Relaxed surfaces of LaIr3Ge2 (P6/mmm)

Miller indices refer to the conventional cell with roughly a = 5.7 Å, c = 3.9 Å. A slab's termination, or an adsorbate's site, needn't be the most stable one. Unless it was free, the lattice is the bulk crystal's, which may come from another functional.

A (0001) slab (4 Ge, 6 Ir and 2 La atoms), relaxed in RPBE with the first 6 atoms held:
12
Lattice="5.7397 0 0 -2.8699 4.9707 0 0 0 21.4238" pbc="T T F"
Ir 2.87 0 9.748
Ir -1.435 2.485 9.748
Ir 1.435 2.485 9.748
La 0 0 11.676
Ge 2.87 1.657 11.676
Ge 0 3.314 11.676
Ge 2.87 1.657 7.807
Ge 0 3.314 7.807
La 0 0 8.05
Ir 2.87 0 13.459
Ir -1.435 2.485 13.459
Ir 1.435 2.485 13.459

A (0001) slab (4 Ge, 6 Ir and 2 La atoms), relaxed in RPBE with the first 6 atoms held:
12
Lattice="5.7397 0 0 -2.8699 4.9707 0 0 0 21.4238" pbc="T T F"
Ir 2.87 0 6.714
Ir -1.435 2.485 6.714
Ir 1.435 2.485 6.714
La 0 0 8.498
Ge 2.87 1.657 8.498
Ge 0 3.314 8.498
Ir 2.87 0 10.499
Ir -1.435 2.485 10.499
Ir 1.435 2.485 10.499
La 0 0 12.164
Ge 2.87 1.657 12.426
Ge 0 3.314 12.426
